Relaxed structures from a DFT study of the Σ61 (650)[001] symmetric tilt grain boundary in diamond-cubic Si

They can include metastable forms and reference structures, such as a clean host or a free molecule. Learned potentials proposed many of the starting structures, and made any amorphous part.

The cleaved cell (Si200, net moment 0.4 μB), relaxed in r2SCAN:
200
Lattice="5.4442 0 0 2.7221 21.2604 0 0 0 47.8183" pbc="T T F"
Si 4.919 6.629 6.545
Si 3.138 0.815 7.033
Si 3.451 4.856 7.096
Si 3.941 8.537 7.348
Si 6.022 18.195 7.329
Si 4.322 2.757 7.554
Si 7.07 20.2 7.883
Si 5.454 10.214 8.027
Si 6.784 14.083 8.299
Si 7.241 16.346 8.269
Si 1.897 8.855 8.436
Si 6.03 6.918 8.63
Si 1.942 5.015 8.863
Si 0.647 3.076 9.03
Si 2.032 1.191 9.123
Si 3.421 20.522 9.321
Si 4.878 18.678 9.388
Si 3.633 16.699 9.601
Si 4.941 14.723 9.74
Si 3.155 13.146 9.81
Si 4.467 11.087 9.985
Si 3.234 9.098 10.382
Si 4.663 7.179 10.553
Si 3.328 5.237 10.768
Si 4.696 3.311 10.949
Si 3.352 1.382 11.076
Si 7.483 20.746 11.249
Si 6.16 18.811 11.351
Si 7.537 16.879 11.475
Si 6.11 15.005 11.736
Si 5.969 11.213 11.9
Si 1.985 13.088 11.853
Si 1.856 9.268 12.271
Si 6.004 7.321 12.498
Si 1.964 5.427 12.695
Si 0.626 3.5 12.869
Si 2.01 1.594 13.013
Si 3.394 20.933 13.163
Si 4.757 19.004 13.258
Si 3.379 17.1 13.429
Si 4.704 15.17 13.594
Si 3.348 13.237 13.746
Si 4.684 11.316 13.887
Si 3.289 9.425 14.161
Si 4.657 7.509 14.427
Si 3.314 5.592 14.635
Si 4.71 3.695 14.799
Si 3.359 1.777 14.941
Si 7.451 21.12 15.066
Si 6.085 19.203 15.188
Si 7.429 17.276 15.313
Si 6.08 15.342 15.475
Si 1.965 13.402 15.629
Si 6.054 11.472 15.8
Si 1.964 9.569 16.11
Si 6.03 7.674 16.368
Si 1.973 5.776 16.582
Si 0.611 3.869 16.745
Si 2.001 1.965 16.873
Si 0.636 0.051 16.989
Si 4.713 19.388 17.092
Si 3.358 17.458 17.204
Si 4.686 15.517 17.343
Si 3.346 13.573 17.507
Si 4.68 11.631 17.696
Si 3.323 9.726 18.039
Si 4.701 7.837 18.342
Si 3.318 5.947 18.546
Si 4.717 4.052 18.703
Si 3.345 2.145 18.82
Si 4.726 0.235 18.913
Si 6.089 19.573 18.991
Si 7.421 17.636 19.088
Si 6.07 15.7 19.207
Si 1.935 13.749 19.358
Si 6.06 11.792 19.573
Si 1.961 9.882 19.972
Si 6.029 8.003 20.336
Si 1.997 6.122 20.538
Si 0.61 4.226 20.677
Si 0.647 0.403 20.839
Si 2.012 2.324 20.777
Si 4.734 19.747 20.898
Si 3.375 17.828 20.954
Si 4.674 15.879 21.061
Si 3.328 13.939 21.197
Si 4.604 11.977 21.379
Si 3.312 10.052 21.911
Si 4.703 8.179 22.366
Si 3.309 6.291 22.557
Si 3.377 2.467 22.731
Si 4.744 4.398 22.679
Si 4.751 0.547 22.777
Si 7.468 17.983 22.841
Si 6.104 19.892 22.806
Si 6.109 16.074 22.874
Si 1.911 14.105 23.017
Si 5.99 12.158 23.181
Si 1.83 10.263 23.758
Si 5.996 8.382 24.466
Si 2.033 6.48 24.628
Si 0.674 0.663 24.712
Si 2.047 2.581 24.698
Si 0.671 4.517 24.671
Si 3.39 14.475 24.747
Si 4.783 16.295 24.74
Si 3.392 18.144 24.732
Si 4.77 20.024 24.732
Si 4.561 12.525 24.937
Si 2.731 11.195 25.665
Si 6.347 12.525 26.397
Si 2.073 14.474 26.604
Si 6.126 16.295 26.634
Si 4.789 0.662 26.664
Si 3.415 2.579 26.659
Si 4.788 4.516 26.67
Si 3.425 6.48 26.697
Si 7.517 18.144 26.653
Si 6.138 20.023 26.654
Si 4.906 8.383 26.855
Si 3.631 10.265 27.572
Si 4.914 12.162 28.151
Si 3.552 14.109 28.333
Si 4.8 16.075 28.501
Si 3.443 17.982 28.547
Si 0.713 0.543 28.6
Si 2.084 2.463 28.627
Si 4.808 19.891 28.584
Si 0.714 4.394 28.662
Si 2.147 6.29 28.766
Si 6.199 8.181 28.95
Si 2.141 10.056 29.411
Si 6.3 11.983 29.952
Si 2.133 13.945 30.151
Si 6.234 15.883 30.317
Si 7.541 17.827 30.441
Si 4.825 0.399 30.545
Si 6.182 19.743 30.496
Si 3.45 2.315 30.58
Si 4.846 4.219 30.661
Si 3.459 6.12 30.779
Si 4.864 8.006 30.969
Si 3.491 9.883 31.348
Si 4.834 11.798 31.746
Si 3.525 13.758 31.989
Si 4.843 15.704 32.178
Si 3.495 17.638 32.315
Si 4.837 19.569 32.415
Si 0.751 0.225 32.474
Si 2.13 2.137 32.544
Si 0.743 4.044 32.631
Si 2.12 5.945 32.754
Si 6.181 7.84 32.958
Si 2.115 9.727 33.269
Si 6.217 11.636 33.613
Si 2.106 13.58 33.829
Si 6.229 15.523 34.047
Si 7.573 17.457 34.219
Si 6.221 19.385 34.322
Si 4.878 0.036 34.426
Si 3.508 1.957 34.474
Si 4.861 3.877 34.595
Si 3.457 5.768 34.706
Si 4.806 7.674 34.897
Si 3.44 9.574 35.214
Si 4.813 11.472 35.478
Si 3.489 13.401 35.695
Si 4.834 15.342 35.919
Si 3.508 17.269 36.126
Si 4.897 19.184 36.279
Si 2.16 1.793 36.403
Si 3.526 21.125 36.365
Si 0.771 3.692 36.542
Si 2.12 5.617 36.662
Si 6.15 7.51 36.827
Si 2.018 9.42 37.114
Si 6.093 11.33 37.432
Si 2.087 13.218 37.549
Si 6.216 15.134 37.793
Si 2.233 16.997 38.106
Si 6.383 19.001 38.178
Si 3.535 1.628 38.345
Si 7.658 20.984 38.326
Si 4.931 3.52 38.514
Si 3.551 5.415 38.564
Si 4.784 7.394 38.776
Si 3.266 9.171 39.083
Si 4.54 11.14 39.299
Si 3.242 13.118 39.569
Si 4.571 18.948 39.611
Si 1.729 1.532 39.796
Si 5.058 14.655 39.78
Si 3.817 16.771 39.9
Si 1.795 5.291 40.063
Si 1.09 7.486 40.331
Si 3.362 20.811 40.415
Si 0.546 3.385 40.66
Si 6.394 11.233 40.654
Si 6.841 13.447 41.102
Si 2.241 9.302 41.274
